Relaxed point defects in CaSiP2 (P41212)

Each is one defect in a periodic cell, named by the atoms that it adds and removes. Nearby atoms may have rearranged, and its site needn't be the most stable one. Unless it was free, the lattice is the bulk crystal's, which may come from another functional.

C in place of one P atom (CCa32P63Si32, charge +1), loosely relaxed in r2SCAN:
128
Lattice="7.1848 7.1848 0 -7.1848 7.1848 0 0 0 26.2402" pbc="T T T"
P -0.818 13.496 0.039
P -0.801 6.303 0.089
P -4.5 6.451 0.18
P 2.612 6.456 0.252
Si 2.77 4.323 0.918
Si -0.851 4.324 1.17
Si -0.914 11.559 1.157
Si -4.454 4.491 1.324
Ca 4.505 8.324 1.729
Ca -2.588 8.158 1.77
Ca 0.933 8.344 1.838
Ca 0.802 0.903 1.865
P 1.03 3.854 2.328
P -2.736 11.096 2.401
P 0.867 11.34 2.549
P -2.616 4.101 2.578
P -4.434 7.645 3.994
P -0.903 7.616 3.996
P 6.221 7.621 4.006
P 2.754 7.671 4.007
Ca 2.713 4.643 4.699
Ca -4.458 4.641 4.792
Ca -0.889 4.653 4.874
Ca -0.935 11.831 4.859
Si -6.286 7.971 5.247
Si 0.918 7.982 5.266
Si -2.674 7.959 5.39
Si 4.491 7.973 5.419
P 0.962 2.737 6.318
P 0.962 9.925 6.343
P -2.746 9.903 6.505
P 4.436 9.908 6.544
P 0.99 6.187 6.57
P 0.971 13.373 6.566
P -2.778 6.203 6.779
P 4.39 6.201 6.784
Si -0.818 2.65 7.708
Si -0.831 9.835 7.705
Si -0.825 6.271 7.861
Si -0.838 13.457 7.86
Ca -4.715 8.089 8.271
Ca 2.464 8.09 8.288
Ca 2.496 4.46 8.384
Ca 2.477 11.644 8.402
P -0.486 0.92 9.119
P -0.518 4.414 9.086
P -0.497 8.106 9.119
P -0.541 11.6 9.087
P -4.128 6.329 10.596
P 3.056 6.33 10.597
P -4.089 9.823 10.552
P 3.095 9.824 10.559
Ca -1.113 6.288 11.308
Ca 6.07 6.29 11.308
Ca -1.129 2.655 11.418
Ca -1.129 9.84 11.42
Si -4.434 4.47 11.823
Si 2.751 4.468 11.819
Si -4.424 8.098 11.974
Si 2.759 8.097 11.978
P 0.795 4.529 12.895
P 0.793 11.715 12.896
P 0.834 0.844 13.145
P -2.621 4.545 13.111
P 0.831 8.029 13.148
P -2.623 11.729 13.111
P -2.64 8.012 13.345
P 4.545 8.012 13.344
Si 0.901 2.773 14.292
Si 0.9 9.959 14.295
Si -2.706 2.766 14.443
Si -2.706 9.951 14.444
Ca -4.523 6.076 14.793
Ca 2.661 6.075 14.792
Ca -0.89 6.089 14.925
Ca -0.889 13.277 14.921
P -0.853 3.084 15.688
P 2.639 3.121 15.704
P -0.856 10.273 15.691
P 2.64 10.308 15.703
P -6.256 6.704 17.125
P -2.762 6.685 17.133
P 0.933 6.737 17.118
P 4.426 6.692 17.129
Ca -2.72 9.698 17.874
Ca 4.464 9.698 17.866
Ca 0.909 2.479 18
Ca 0.904 9.705 18.012
Si -0.905 6.383 18.372
Si 6.27 6.366 18.379
Si -4.513 6.376 18.53
Si 2.673 6.399 18.523
P -0.954 4.435 19.464
P -0.986 11.638 19.525
P -4.447 4.459 19.699
P 2.761 4.473 19.688
P -1.007 8.174 19.7
P 6.183 8.154 19.701
P -4.423 8.132 19.938
P 2.767 8.167 19.919
Si 0.828 4.542 20.831
Si 0.813 11.743 20.874
Si 0.798 0.894 21.002
Si 0.802 8.12 20.993
Ca -2.464 6.246 21.346
Ca 4.647 6.306 21.364
Ca -2.477 2.726 21.477
Ca -2.566 9.896 21.523
P 0.564 2.771 22.208
P 0.483 6.278 22.237
P 0.478 9.973 22.241
P 0.442 13.469 22.312
P -2.979 4.519 23.693
P -2.914 7.971 23.717
P 4.136 8.024 23.694
P 3.698 4.451 24.077
Ca 1.172 8.088 24.406
Ca -5.739 8.301 24.432
Ca 0.795 4.558 24.528
Ca 1.169 11.766 24.528
Si 4.485 9.854 24.93
Si -2.703 9.743 25.013
Si -2.685 6.236 25.112
Si 4.411 6.351 25.18
C 2.908 3.392 25.495
P -0.754 2.549 26.036
P -0.762 9.777 26.033
P 2.667 9.887 26.235

C in place of one P atom (CCa32P63Si32, atomic moments summing to 0.5 μB), relaxed in r2SCAN:
128
Lattice="7.1848 7.1848 0 -7.1848 7.1848 0 0 0 26.2402" pbc="T T T"
C 2.696 2.699 0.005
P 2.599 9.807 0
P 2.632 6.254 0.219
P -4.546 6.362 0.259
Si 2.711 4.15 1.124
Si -0.922 4.381 1.217
Si -0.931 11.572 1.237
Si 2.686 11.591 1.334
Ca -2.761 8.424 1.63
Ca 1.002 1.338 1.683
Ca 4.498 8.219 1.673
Ca 0.884 8.238 1.799
P 0.887 4.142 2.512
P -2.665 4.019 2.592
P 0.849 11.245 2.584
P -2.702 11.276 2.575
P 6.262 7.697 3.936
P -4.447 7.703 3.971
P -0.958 7.695 3.952
P 2.742 7.704 3.991
Ca 2.7 4.708 4.749
Ca -4.478 4.689 4.768
Ca -0.912 4.685 4.867
Ca -0.932 11.882 4.869
Si -6.29 8.018 5.219
Si 0.885 8.022 5.226
Si -2.695 8.016 5.369
Si 4.516 8.016 5.36
P 0.959 2.764 6.336
P 0.953 9.95 6.342
P -2.75 2.749 6.53
P -2.759 9.936 6.535
P -6.214 6.236 6.552
P 0.963 6.236 6.552
P -2.793 6.249 6.759
P 4.4 6.254 6.757
Si -0.827 2.677 7.703
Si -0.833 9.86 7.706
Si -0.843 6.306 7.849
Si -0.837 13.492 7.849
Ca -4.718 8.115 8.261
Ca 2.469 8.115 8.256
Ca 2.481 4.484 8.368
Ca 2.479 11.67 8.373
P -0.493 0.946 9.12
P -0.534 4.448 9.077
P -0.497 8.128 9.121
P -0.535 11.633 9.078
P -4.089 9.84 10.549
P 3.095 9.84 10.549
P -4.125 6.341 10.59
P 3.061 6.341 10.588
Ca -1.108 6.304 11.305
Ca 6.077 6.306 11.304
Ca -1.126 2.672 11.408
Ca -1.125 9.856 11.409
Si -4.43 4.482 11.817
Si 2.756 4.483 11.817
Si -4.42 8.11 11.968
Si 2.764 8.109 11.968
P 0.8 4.538 12.896
P 0.8 11.722 12.897
P 0.839 0.852 13.14
P -2.616 4.553 13.108
P 0.839 8.036 13.141
P -2.615 11.739 13.108
P -2.633 8.021 13.334
P 4.551 8.021 13.334
Si 0.909 2.778 14.292
Si 0.908 9.963 14.294
Si -2.698 2.772 14.44
Si -2.697 9.957 14.44
Ca -4.512 6.082 14.799
Ca 2.673 6.081 14.798
Ca -0.882 6.093 14.93
Ca -0.881 13.277 14.931
P -0.846 3.084 15.687
P 2.651 3.122 15.701
P -0.846 10.269 15.689
P 2.649 10.307 15.703
P -6.238 6.713 17.116
P -2.741 6.676 17.131
P 0.945 6.712 17.114
P 4.444 6.67 17.131
Ca -2.709 9.686 17.895
Ca 4.478 9.68 17.887
Ca 0.923 2.483 18.018
Ca 0.923 9.674 18.028
Si -0.89 6.356 18.378
Si 6.296 6.361 18.38
Si -4.496 6.371 18.526
Si 2.687 6.363 18.523
P -0.954 4.419 19.481
P -0.947 11.614 19.492
P -4.426 4.446 19.677
P 2.759 4.435 19.671
P -0.97 8.136 19.711
P 6.212 8.141 19.712
P -4.39 8.13 19.924
P 2.796 8.121 19.918
Si 0.835 4.504 20.85
Si 0.84 11.712 20.862
Si 0.839 0.885 21.008
Si 0.843 8.059 21.003
Ca 4.719 6.248 21.412
Ca -2.476 6.267 21.407
Ca -2.481 2.705 21.497
Ca -2.452 9.885 21.519
P 0.542 2.739 22.237
P 0.551 9.927 22.223
P 0.491 6.226 22.268
P 0.505 13.446 22.288
P -3.148 4.531 23.671
P 4.115 4.49 23.687
P 4.082 8.022 23.709
P -2.998 8.064 23.77
Ca 1.077 8.038 24.426
Ca -5.823 8.163 24.522
Ca 1.096 11.713 24.528
Ca 1.269 4.45 24.561
Si 4.39 9.881 24.921
Si 4.393 6.24 25.075
Si -2.799 6.255 25.088
Si -3.051 9.905 25.115
P -0.81 2.655 25.968
P -0.916 9.855 25.987
P -0.841 6.274 26.208
P -0.818 13.486 26.219

Bi in place of one Si atom (BiCa32P64Si31, charge +1), loosely relaxed in r2SCAN:
128
Lattice="7.1848 7.1848 0 -7.1848 7.1848 0 0 0 26.2402" pbc="T T T"
P 2.58 2.647 0.018
P 6.314 6.329 0.022
P 2.599 9.839 0.03
P -0.867 6.342 0.072
P -4.568 6.35 0.258
P 2.595 6.351 0.251
Si -0.936 4.413 1.222
Si -0.933 11.597 1.189
Si 2.672 4.419 1.355
Si 2.681 11.608 1.368
Ca -2.693 8.304 1.709
Ca 4.491 8.286 1.711
Ca 0.867 1.105 1.862
Ca 0.863 8.302 1.858
P -2.672 4.056 2.624
P 0.826 4.097 2.6
P -2.666 11.252 2.598
P 0.817 11.292 2.587
P -0.961 7.649 3.994
P 6.225 7.649 3.995
P -4.452 7.684 4.009
P 2.73 7.684 4.008
Ca -4.492 4.682 4.782
Ca 2.698 4.682 4.778
Ca -0.938 4.694 4.916
Ca -0.938 11.879 4.91
Si -6.305 8.003 5.252
Si 0.878 8.001 5.252
Si -2.699 7.994 5.402
Si 4.485 7.997 5.401
P 0.947 2.755 6.348
P 0.946 9.939 6.346
P -2.769 9.922 6.546
P 4.416 9.922 6.549
P -6.221 6.221 6.577
P 0.964 6.221 6.579
P -2.807 6.236 6.796
P 4.378 6.236 6.792
Si -0.84 2.663 7.711
Si -0.841 9.848 7.709
Si -0.849 6.292 7.866
Si -0.85 13.477 7.862
Ca -4.727 8.105 8.262
Ca 2.457 8.104 8.259
Ca 2.473 4.466 8.366
Ca 2.471 11.653 8.368
P -0.497 0.934 9.125
P -0.538 4.43 9.085
P -0.498 8.121 9.125
P -0.538 11.615 9.082
P -4.087 9.831 10.538
P 3.102 9.826 10.529
P -4.121 6.333 10.571
P 3.063 6.326 10.568
Ca -1.113 6.29 11.273
Ca 6.063 6.289 11.255
Ca -1.118 2.661 11.383
Ca -1.131 9.844 11.376
Si -4.418 4.47 11.786
Si 2.757 4.473 11.797
Si -4.421 8.1 11.944
Si 2.767 8.095 11.936
P 0.804 11.714 12.85
P 0.807 4.54 12.88
P 0.845 0.853 13.122
P -2.608 4.538 13.085
P 0.845 8.016 13.118
P -2.609 11.726 13.082
P -2.631 8.004 13.31
P 4.56 8.006 13.291
Si 0.912 9.953 14.232
Si 0.919 2.782 14.268
Si -2.703 2.749 14.399
Si -2.693 9.94 14.398
Ca -4.492 6.069 14.711
Ca 2.697 6.094 14.742
Ca -0.846 13.266 14.824
Ca -0.848 6.089 14.895
P -0.858 3.102 15.641
P -0.83 10.233 15.639
P 2.671 3.149 15.676
P 2.637 10.286 15.656
P -6.173 6.887 16.966
P 4.514 6.951 16.961
P -2.726 6.584 17.101
P 1.067 6.398 17.235
Ca -2.673 9.494 17.73
Ca 4.444 9.808 17.845
Ca 0.848 2.519 17.886
Ca 0.941 9.458 17.903
Si 6.357 6.559 18.178
Si -0.893 6.309 18.404
Si -4.541 6.447 18.457
Si 2.997 6.376 18.503
P -0.907 11.693 19.101
P -1.105 4.402 19.487
P 2.573 11.644 19.543
P 4.023 4.532 19.552
P -0.99 8.142 19.674
P 6.194 8.167 19.683
P -4.459 8.223 19.879
P 2.786 8.065 19.983
Si 0.718 11.728 20.796
Bi 1.163 4.512 20.865
Si 0.794 0.881 21.011
Si 0.783 8.082 21.022
Ca -2.577 6.262 21.387
Ca -2.58 2.711 21.526
Ca 4.88 6.371 21.592
Ca -2.462 9.796 21.617
P 0.494 9.98 22.172
P 0.556 13.406 22.245
P 0.318 2.566 22.399
P 0.248 6.406 22.423
P -3.097 4.538 23.702
P 4.023 4.536 23.68
P -3.113 8.02 23.757
P 4.058 8.053 23.771
Ca 1.09 8.107 24.537
Ca 1.022 4.522 24.603
Ca -6.097 8.021 24.551
Ca 1.118 11.699 24.578
Si -2.803 9.898 24.966
Si 4.414 9.904 24.987
Si -2.784 6.261 25.133
Si 4.369 6.263 25.124
P -0.834 9.847 26.019
P -0.825 2.65 26.072

Bi in place of one Si atom (BiCa32P64Si31, charge -1), loosely relaxed in r2SCAN:
128
Lattice="7.1848 7.1848 0 -7.1848 7.1848 0 0 0 26.2402" pbc="T T T"
P 2.555 2.647 0.01
P 6.284 6.299 -0.002
P 2.599 9.829 0.046
P -0.905 6.338 0.111
P 2.589 6.336 0.235
P -4.583 6.336 0.264
Si -0.973 4.403 1.238
Si -0.957 11.574 1.164
Si 2.652 4.412 1.343
Si 2.673 11.6 1.372
Ca -2.711 8.306 1.666
Ca 4.477 8.251 1.676
Ca 0.855 1.091 1.822
Ca 0.842 8.279 1.804
P 0.81 4.097 2.606
P -2.684 11.25 2.598
P 0.794 11.276 2.576
P -2.697 4.031 2.655
P -4.458 7.689 4.007
P -0.968 7.656 3.99
P 2.722 7.683 4.005
P 6.221 7.652 3.992
Ca -4.512 4.69 4.769
Ca 2.685 4.686 4.762
Ca -0.947 4.703 4.905
Ca -0.948 11.883 4.889
Si -6.309 8.01 5.248
Si 0.872 8.007 5.246
Si -2.703 8 5.399
Si 4.479 8 5.395
P 0.944 2.762 6.347
P 0.942 9.946 6.343
P -2.769 9.929 6.547
P 4.414 9.927 6.549
P -6.227 6.231 6.579
P 0.96 6.232 6.58
P -2.809 6.245 6.799
P 4.377 6.242 6.792
Si -0.84 2.673 7.713
Si -0.839 9.86 7.713
Si -0.85 6.302 7.87
Si -0.852 13.487 7.867
Ca -4.727 8.117 8.271
Ca 2.459 8.118 8.268
Ca 2.475 4.484 8.378
Ca 2.472 11.67 8.377
P -0.497 0.946 9.127
P -0.535 4.441 9.088
P -0.495 8.132 9.128
P -0.535 11.627 9.087
P -4.057 9.847 10.531
P 3.116 9.853 10.526
P -4.095 6.347 10.567
P 3.092 6.355 10.566
Ca -1.087 6.312 11.306
Ca 6.107 6.316 11.305
Ca -1.107 2.679 11.408
Ca -1.095 9.864 11.412
Si -4.402 4.493 11.8
Si 2.785 4.496 11.793
Si -4.394 8.113 11.946
Si 2.789 8.122 11.945
P 0.828 4.555 12.856
P 0.834 11.734 12.879
P 0.857 0.856 13.095
P -2.592 4.561 13.091
P 0.867 8.048 13.113
P -2.581 11.757 13.075
P -2.601 8.028 13.305
P 4.577 8.036 13.302
Si 0.941 2.786 14.239
Si 0.947 9.972 14.27
Si -2.668 2.779 14.425
Si -2.664 9.972 14.399
Ca -4.478 6.089 14.792
Ca 2.715 6.093 14.794
Ca -0.844 6.101 14.913
Ca -0.843 13.305 14.914
P -0.8 3.101 15.645
P 2.678 3.123 15.637
P -0.807 10.292 15.65
P 2.678 10.31 15.686
P 4.53 6.883 17.036
P -2.705 6.599 17.11
P -6.186 6.714 17.091
P 0.974 6.737 17.056
Ca -2.615 9.511 17.769
Ca 4.549 9.749 17.874
Ca 0.989 2.505 18.003
Ca 0.977 9.632 18.055
Si 6.324 6.372 18.329
Si -0.835 6.309 18.362
Si 2.786 6.33 18.379
Si -4.464 6.376 18.52
P 3.114 4.291 19.104
P -0.891 11.597 19.427
P -0.926 4.393 19.451
P -4.363 4.425 19.636
P -0.946 8.103 19.668
P 6.227 8.133 19.685
P 2.747 7.941 20
P -4.416 8.133 19.96
Si 0.891 11.69 20.791
Si 0.796 0.84 21.058
Bi 1.212 4.547 21.06
Si 0.763 8.028 21.106
Ca -2.537 6.243 21.369
Ca 4.839 6.213 21.35
Ca -2.574 2.661 21.477
Ca -2.368 9.848 21.454
P 0.593 9.967 22.191
P 0.551 13.354 22.251
P 0.245 2.474 22.45
P 0.067 6.55 22.601
P 3.962 4.517 23.628
P -3.078 4.514 23.714
P -3.211 8.019 23.739
P 4.08 8.018 23.734
Ca -6.13 7.982 24.515
Ca 1.146 8.149 24.503
Ca 1.125 11.682 24.535
Ca 0.93 4.524 24.579
Si -2.85 9.882 24.92
Si 4.405 9.866 24.975
Si 4.345 6.234 25.073
Si -2.803 6.266 25.116
P -0.871 9.835 25.988
P -0.852 2.63 26.107

Bi in place of one Si atom (BiCa32P64Si31, atomic moments summing to 0.5 μB), relaxed in r2SCAN:
128
Lattice="7.1848 7.1848 0 -7.1848 7.1848 0 0 0 26.2402" pbc="T T T"
P 2.583 2.639 0.007
P 2.615 9.824 0.033
P -0.876 13.49 0.003
P -0.872 6.332 0.088
P 2.608 6.334 0.233
P -4.554 6.336 0.256
Si -0.943 4.399 1.224
Si -0.935 11.58 1.174
Si 2.674 4.408 1.343
Si 2.689 11.596 1.363
Ca -2.694 8.301 1.684
Ca 4.491 8.259 1.689
Ca 0.867 1.093 1.837
Ca 0.86 8.283 1.828
P -2.675 4.039 2.634
P 0.829 4.09 2.598
P -2.666 11.248 2.595
P 0.817 11.28 2.577
P -4.454 7.689 4.008
P -0.963 7.654 3.993
P 2.727 7.685 4.007
P 6.225 7.651 3.993
Ca -4.499 4.689 4.774
Ca 2.694 4.687 4.769
Ca -0.938 4.702 4.906
Ca -0.939 11.884 4.896
Si 0.877 8.007 5.249
Si -6.306 8.009 5.25
Si -2.701 8 5.401
Si 4.483 8 5.398
P 0.945 2.761 6.348
P 0.944 9.946 6.345
P -2.769 9.928 6.547
P 4.415 9.927 6.549
P -6.224 6.229 6.579
P 0.962 6.229 6.58
P -2.808 6.243 6.797
P 4.377 6.241 6.793
Si -0.841 2.672 7.713
Si -0.84 9.858 7.712
Si -0.85 6.3 7.868
Si -0.851 13.485 7.866
Ca -4.729 8.114 8.27
Ca 2.457 8.114 8.268
Ca 2.471 4.48 8.376
Ca 2.47 11.665 8.376
P -0.499 0.944 9.127
P -0.537 4.439 9.088
P -0.498 8.13 9.127
P -0.537 11.625 9.087
P -4.068 9.841 10.538
P 3.114 9.843 10.535
P -4.102 6.342 10.575
P 3.083 6.344 10.575
Ca -1.092 6.305 11.294
Ca 6.095 6.307 11.288
Ca -1.11 2.673 11.401
Ca -1.108 9.857 11.399
Si -4.406 4.485 11.801
Si 2.777 4.486 11.8
Si 2.784 8.111 11.95
Si -4.4 8.11 11.951
P 0.821 4.544 12.873
P 0.824 11.726 12.875
P -2.596 4.555 13.094
P -6.327 8.038 13.116
P 0.86 8.035 13.121
P -2.591 11.744 13.085
P -2.609 8.023 13.313
P 4.574 8.025 13.309
Si 0.933 2.782 14.261
Si 0.936 9.963 14.262
Si -2.676 2.77 14.42
Si -2.671 9.961 14.41
Ca -4.488 6.085 14.771
Ca 2.7 6.088 14.772
Ca -0.857 6.097 14.901
Ca -0.848 13.289 14.885
P -0.82 3.096 15.656
P 2.675 3.13 15.665
P -0.812 10.276 15.653
P 2.667 10.304 15.679
P 4.502 6.805 17.042
P 0.968 6.649 17.1
P -2.734 6.675 17.098
P -6.207 6.754 17.069
Ca -2.639 9.573 17.78
Ca 4.499 9.681 17.842
Ca 0.947 2.496 17.968
Ca 0.951 9.626 18.003
Si 6.323 6.387 18.317
Si -0.892 6.332 18.358
Si 2.786 6.374 18.44
Si -4.493 6.41 18.501
P -1.083 4.396 19.41
P 3.231 4.412 19.376
P -0.895 11.604 19.39
P -4.401 4.448 19.609
P -0.97 8.122 19.672
P 6.215 8.135 19.686
P -4.437 8.168 19.942
P 2.754 8.03 19.973
Si 0.868 11.689 20.792
Si 0.789 0.826 21.045
Bi 1.044 4.503 20.968
Si 0.779 8.066 21.051
Ca 4.828 6.235 21.384
Ca -2.58 6.257 21.372
Ca -2.596 2.675 21.484
Ca -2.374 9.876 21.485
P 0.596 9.961 22.196
P 0.547 13.352 22.255
P 0.25 2.475 22.445
P 0.157 6.486 22.509
P 3.992 4.518 23.64
P -3.072 4.519 23.705
P -3.122 8.022 23.727
P 4.089 8.016 23.728
Ca -6.077 7.976 24.534
Ca 1.146 8.123 24.519
Ca 0.997 4.509 24.593
Ca 1.132 11.681 24.561
Si -2.811 9.886 24.931
Si 4.422 9.867 24.965
Si 4.371 6.238 25.081
Si -2.774 6.263 25.113
P -0.842 9.836 26.001
P -0.83 2.63 26.084

K in place of one Ca atom (Ca31KP64Si32, charge +1), relaxed in r2SCAN:
128
Lattice="7.1848 7.1848 0 -7.1848 7.1848 0 0 0 26.2402" pbc="T T T"
P 2.611 9.804 -0.001
P -4.527 6.332 0.158
P 2.68 6.378 0.16
Si -0.945 4.448 1.159
Si -0.921 11.593 1.169
Si 2.716 4.459 1.284
Si 2.696 11.611 1.298
Ca -2.773 8.266 1.67
Ca 4.548 8.265 1.672
K 0.835 1.097 1.84
Ca 0.876 8.18 1.778
P 0.841 4.538 2.537
P -2.66 4.097 2.581
P -2.661 11.296 2.579
P 0.842 11.323 2.557
P -0.99 7.724 3.995
P 2.75 7.729 4.025
P -4.42 7.735 4.065
P 6.161 7.719 4.081
Ca 2.71 4.629 4.805
Ca -4.486 4.684 4.783
Ca -0.937 4.63 4.925
Ca -0.929 11.873 4.907
Si 0.873 7.989 5.233
Si -6.31 7.993 5.269
Si -2.702 7.999 5.468
Si 4.457 7.997 5.495
P 0.945 2.74 6.387
P 0.945 9.921 6.354
P 0.956 6.192 6.562
P -2.751 9.926 6.592
P 4.391 9.932 6.62
P 0.958 13.377 6.59
P -2.778 6.213 6.808
P 4.359 6.201 6.836
Si -0.824 9.846 7.748
Si -0.844 2.661 7.756
Si -0.833 6.28 7.891
Si -0.852 13.46 7.891
Ca -4.737 8.088 8.303
Ca 2.443 8.09 8.308
Ca 2.472 4.463 8.426
Ca 2.491 11.644 8.413
P -0.51 4.43 9.124
P -0.503 11.611 9.12
P -0.499 0.92 9.152
P -0.49 8.109 9.152
P -4.121 6.329 10.605
P 3.059 6.331 10.611
P -4.081 9.823 10.563
P 3.101 9.824 10.567
Ca -1.111 6.295 11.329
Ca 6.073 6.291 11.327
Ca -1.124 2.656 11.433
Ca -1.123 9.842 11.432
Si -4.43 4.468 11.828
Si 2.755 4.466 11.828
Si -4.421 8.098 11.98
Si 2.761 8.1 11.985
P 0.801 4.529 12.903
P 0.8 11.716 12.903
P 0.835 0.846 13.143
P -2.618 4.542 13.115
P 0.833 8.031 13.148
P -2.618 11.727 13.115
P -2.635 8.008 13.344
P 4.55 8.008 13.346
Si 0.906 2.77 14.297
Si 0.906 9.957 14.299
Si -2.699 2.76 14.442
Si -2.698 9.945 14.442
Ca -4.515 6.073 14.786
Ca 2.669 6.072 14.788
Ca -0.884 6.083 14.921
Ca -0.884 13.271 14.919
P -0.849 3.08 15.686
P 2.648 3.108 15.699
P -0.85 10.268 15.687
P 2.649 10.294 15.701
P -6.241 6.704 17.081
P -2.745 6.672 17.102
P 0.943 6.706 17.086
P 4.439 6.669 17.104
Ca -2.71 9.681 17.868
Ca 4.475 9.676 17.868
Ca 0.921 2.485 17.994
Ca 0.92 9.671 17.995
Si -0.894 6.356 18.346
Si 6.294 6.355 18.344
Si -4.503 6.368 18.488
Si 2.682 6.369 18.491
P -0.955 4.423 19.447
P -0.953 11.608 19.449
P -4.43 4.445 19.644
P 2.753 4.446 19.647
P -0.978 8.14 19.671
P 6.216 8.14 19.667
P -4.397 8.13 19.884
P 2.788 8.131 19.888
Si 0.826 4.514 20.819
Si 0.829 11.708 20.82
Si 0.837 0.888 20.969
Si 0.833 8.071 20.963
Ca -2.48 6.267 21.364
Ca 4.728 6.266 21.354
Ca -2.468 2.71 21.452
Ca -2.49 9.892 21.46
P 0.526 2.743 22.191
P 0.477 6.248 22.231
P 0.521 9.931 22.187
P 0.497 13.438 22.238
P -3.146 4.523 23.589
P 4.086 4.533 23.593
P -3.113 8.058 23.683
P 4.144 8.056 23.666
Ca 1.129 8.079 24.379
Ca 1.163 4.514 24.463
Ca -6.102 8.071 24.466
Ca 1.138 11.701 24.482
Si -2.767 9.921 24.902
Si 4.391 9.923 24.899
Si -2.793 6.246 24.999
Si 4.425 6.254 24.997
P -0.839 2.696 25.967
P -0.823 9.813 26.017
P 2.624 2.671 26.203
P -0.873 6.343 26.179
P -0.853 13.474 26.167

K in place of one Ca atom (Ca31KP64Si32, atomic moments summing to 0.5 μB), loosely relaxed in r2SCAN:
128
Lattice="7.1848 7.1848 0 -7.1848 7.1848 0 0 0 26.2402" pbc="T T T"
P -4.512 6.33 0.159
P 2.683 6.376 0.166
Si -0.925 4.438 1.17
Si -0.914 11.583 1.175
Si 2.719 4.452 1.279
Si 2.708 11.605 1.292
Ca -2.765 8.283 1.685
Ca 4.554 8.283 1.685
K 0.845 1.094 1.846
Ca 0.895 8.201 1.805
P 0.855 4.451 2.539
P 0.854 11.293 2.549
P -2.65 4.078 2.575
P -2.656 11.271 2.573
P -0.972 7.686 3.997
P 2.76 7.699 4.033
P -4.41 7.693 4.071
P 6.175 7.675 4.076
Ca -4.478 4.687 4.776
Ca 2.714 4.654 4.786
Ca -0.925 4.662 4.914
Ca -0.925 11.884 4.904
Si 0.884 7.987 5.242
Si -6.302 7.988 5.271
Si -2.687 7.986 5.458
Si 4.475 7.983 5.486
P 0.951 9.926 6.348
P 0.952 2.745 6.373
P 0.97 6.204 6.576
P -2.744 9.92 6.583
P 4.406 9.925 6.608
P 0.968 13.385 6.6
P -2.77 6.216 6.826
P 4.365 6.204 6.855
Si -0.831 2.661 7.747
Si -0.817 9.844 7.741
Si -0.821 6.278 7.897
Si -0.842 13.46 7.896
Ca -4.727 8.093 8.285
Ca 2.456 8.094 8.294
Ca 2.48 4.46 8.403
Ca 2.494 11.643 8.394
P -0.502 4.424 9.125
P -0.502 11.606 9.121
P -0.489 0.925 9.154
P -0.479 8.112 9.155
P -4.118 6.33 10.602
P 3.063 6.331 10.607
P -4.079 9.825 10.562
P 3.104 9.825 10.565
Ca -1.107 6.293 11.323
Ca 6.076 6.291 11.319
Ca -1.121 2.656 11.43
Ca -1.12 9.842 11.43
Si -4.428 4.47 11.824
Si 2.757 4.469 11.825
Si -4.417 8.099 11.978
Si 2.765 8.099 11.983
P 0.802 4.529 12.901
P 0.802 11.716 12.9
P 0.841 0.844 13.146
P -2.614 4.543 13.112
P -2.615 11.727 13.112
P 0.84 8.029 13.152
P -2.631 8.01 13.345
P 4.553 8.01 13.346
Si 0.91 2.772 14.294
Si 0.911 9.959 14.296
Si -2.697 2.764 14.442
Si -2.696 9.948 14.442
Ca -4.51 6.073 14.788
Ca 2.674 6.073 14.79
Ca -0.88 6.084 14.921
Ca -0.88 13.271 14.919
P -0.845 3.083 15.685
P 2.652 3.12 15.699
P -0.846 10.271 15.685
P 2.652 10.306 15.701
P -6.236 6.716 17.083
P -2.742 6.678 17.105
P 0.947 6.718 17.087
P 4.443 6.677 17.106
Ca -2.708 9.684 17.868
Ca 4.478 9.681 17.868
Ca 0.925 2.487 17.994
Ca 0.924 9.674 17.996
Si -0.889 6.363 18.346
Si 6.299 6.361 18.344
Si -4.5 6.369 18.494
Si 2.685 6.371 18.496
P -0.952 4.428 19.447
P -0.95 11.612 19.448
P -4.43 4.443 19.642
P 2.755 4.444 19.641
P -0.971 8.144 19.675
P 6.223 8.143 19.671
P -4.389 8.13 19.884
P 2.796 8.131 19.888
Si 0.831 4.514 20.816
Si 0.832 11.708 20.819
Si 0.845 0.889 20.97
Si 0.841 8.074 20.964
Ca 4.732 6.265 21.347
Ca -2.473 6.267 21.357
Ca -2.462 2.711 21.452
Ca -2.484 9.893 21.458
P 0.535 2.745 22.193
P 0.489 6.248 22.229
P 0.528 9.933 22.188
P 0.501 13.439 22.238
P -3.129 4.527 23.589
P 4.095 4.534 23.592
P -3.095 8.052 23.673
P 4.148 8.05 23.659
Ca 1.136 8.076 24.39
Ca 1.179 4.517 24.471
Ca -6.081 8.069 24.473
Ca 1.158 11.699 24.489
Si -2.761 9.915 24.896
Si 4.399 9.917 24.891
Si -2.778 6.249 25.003
Si 4.424 6.257 25.002
P -0.828 2.706 25.948
P -0.807 9.822 25.994
P 2.634 2.671 26.193
P -0.851 6.327 26.17
P 2.622 9.805 26.227
P -0.843 13.459 26.155
